Relaxed crystal structures

RbBi3F10 (Fm-3m), relaxed in r2SCAN:
{"group": "Fm-3m", "cell": {"a": 12.028}, "sites": [["Rb", "8c", 0.25, 0.25, 0.25], ["Bi", "24e", 0.2592, 0, 0], ["F", "32f", 0.3864, 0.3864, 0.3864], ["F", "48h", 0, 0.1645, 0.1645]]}

RbAl3F10 (P4/mbm), relaxed in r2SCAN:
{"group": "P4/mbm", "cell": {"a": 5.056, "c": 13.51}, "sites": [["Rb", "2c", 0, 0.5, 0.5], ["Al", "2a", 0, 0, 0], ["Al", "4e", 0, 0, 0.266], ["F", "4g", 0.2846, 0.7846, 0], ["F", "8k", 0.2062, 0.7062, 0.265], ["F", "4e", 0, 0, 0.133], ["F", "4e", 0, 0, 0.3968]]}

RbAs3F10 (Cm), relaxed in r2SCAN:
{"group": "Cm", "cell": {"a": 6.384, "b": 6.845, "c": 12.244, "beta": 98.71}, "sites": [["Rb", "2a", 0.5, 0, 0], ["As", "2a", 0.0845, 0, 0.1881], ["As", "2a", 0.9187, 0, 0.8132], ["As", "2a", 0.265, 0, 0.5364], ["F", "2a", -0.0386, 0, 0.022], ["F", "4b", 0.2381, 0.1918, 0.143], ["F", "4b", 0.7477, 0.1873, 0.8453], ["F", "2a", 0.2712, 0, 0.315], ["F", "2a", 0.8107, 0, 0.6757], ["F", "4b", 0.4476, 0.1857, 0.5291], ["F", "2a", 0.3039, 0, 0.6817]]}

CsAs3F10 (Cm), relaxed in r2SCAN:
{"group": "Cm", "cell": {"a": 6.489, "b": 7.026, "c": 12.53, "beta": 101.61}, "sites": [["Cs", "2a", 0.5, 0, 0], ["As", "2a", 0.0888, 0, 0.1908], ["As", "2a", 0.9223, 0, 0.8111], ["As", "2a", 0.2521, 0, 0.5451], ["F", "2a", -0.0093, 0, 0.0194], ["F", "4b", 0.2508, 0.1863, 0.1597], ["F", "4b", 0.7547, 0.182, 0.8396], ["F", "2a", 0.2446, 0, 0.3267], ["F", "2a", 0.8121, 0, 0.6744], ["F", "4b", 0.4308, 0.1812, 0.539], ["F", "2a", 0.3014, 0, 0.6883]]}

CsSb3F10 (Cm), relaxed in r2SCAN:
{"group": "Cm", "cell": {"a": 6.364, "b": 6.46, "c": 13.547, "beta": 97.82}, "sites": [["Cs", "2a", 0.5, 0, 0], ["Sb", "2a", 0.1708, 0, 0.249], ["Sb", "2a", 0.902, 0, 0.7898], ["Sb", "2a", 0.4612, 0, 0.5398], ["F", "2a", 0.0155, 0, -0.0648], ["F", "4b", 0.2463, 0.2164, 0.1582], ["F", "4b", 0.7346, 0.2248, 0.8379], ["F", "2a", 0.47, 0, 0.2973], ["F", "2a", 0.5872, 0, 0.6899], ["F", "4b", 0.2925, 0.2173, 0.5887], ["F", "2a", 0.1953, 0, 0.423]]}

CsAs3F10 (Pm), relaxed in r2SCAN:
{"group": "Pm", "cell": {"a": 4.756, "b": 10.347, "c": 5.584, "beta": 92.13}, "sites": [["Cs", "1a", 0.5, 0, 0.5], ["As", "2c", 0.0543, 0.2047, -0.0297], ["As", "1b", 0.3913, 0.5, 0.4632], ["F", "1a", 0.001, 0, -0.1557], ["F", "2c", 0.4078, 0.155, -0.0041], ["F", "2c", -0.0296, 0.1376, 0.2473], ["F", "2c", 0.142, 0.3505, 0.1228], ["F", "2c", 0.4681, 0.3737, 0.6644], ["F", "1b", 0.0384, 0.5, 0.5332]]}

CsAs3F10 (P21/m), relaxed in r2SCAN:
{"group": "P2_1/m", "cell": {"a": 4.699, "b": 22.294, "c": 4.935, "beta": 94.32}, "sites": [["Cs", "2d", 0.5, 0, 0.5], ["As", "4f", 0.0182, 0.1029, 0.0084], ["As", "2e", 0.4519, 0.25, 0.4501], ["F", "2a", 0, 0, 0], ["F", "4f", 0.3861, 0.0859, 0.0166], ["F", "4f", -0.0089, 0.0869, 0.3561], ["F", "4f", 0.0989, 0.1776, 0.0946], ["F", "4f", 0.5593, 0.1916, 0.6699], ["F", "2e", 0.1084, 0.25, 0.5547]]}

CsAs3F10 (P21), relaxed in r2SCAN:
{"group": "P2_1", "cell": {"a": 4.685, "b": 16.997, "c": 6.741, "beta": 90.65}, "sites": [["Cs", "2a", 0.6423, 0, 0.5837], ["As", "2a", 0.1319, 0.053, 0.107], ["As", "2a", 0.1313, -0.1656, -0.0823], ["As", "2a", 0.1744, 0.2177, 0.5571], ["F", "2a", 0.1443, -0.0136, -0.1233], ["F", "2a", 0.5053, 0.0418, 0.1178], ["F", "2a", 0.0612, -0.0348, 0.2355], ["F", "2a", 0.1699, 0.0947, 0.3799], ["F", "2a", 0.2124, -0.1507, -0.3337], ["F", "2a", -0.0845, 0.2336, 0.1217], ["F", "2a", -0.2301, -0.1452, -0.126], ["F", "2a", 0.2834, 0.1521, 0.7421], ["F", "2a", 0.8147, 0.1938, 0.582], ["F", "2a", 0.1476, 0.2956, 0.7301]]}

CsLu3F10 (P-6m2), relaxed in r2SCAN:
{"group": "P-6m2", "cell": {"a": 7.999, "c": 4.276}, "sites": [["Cs", "1f", "2/3", "1/3", 0.5], ["Lu", "3j", 0.1571, -0.1571, 0], ["F", "1a", 0, 0, 0], ["F", "3j", -0.1705, 0.1705, 0], ["F", "3j", 0.4491, -0.4491, 0], ["F", "3k", 0.1535, -0.1535, 0.5]]}
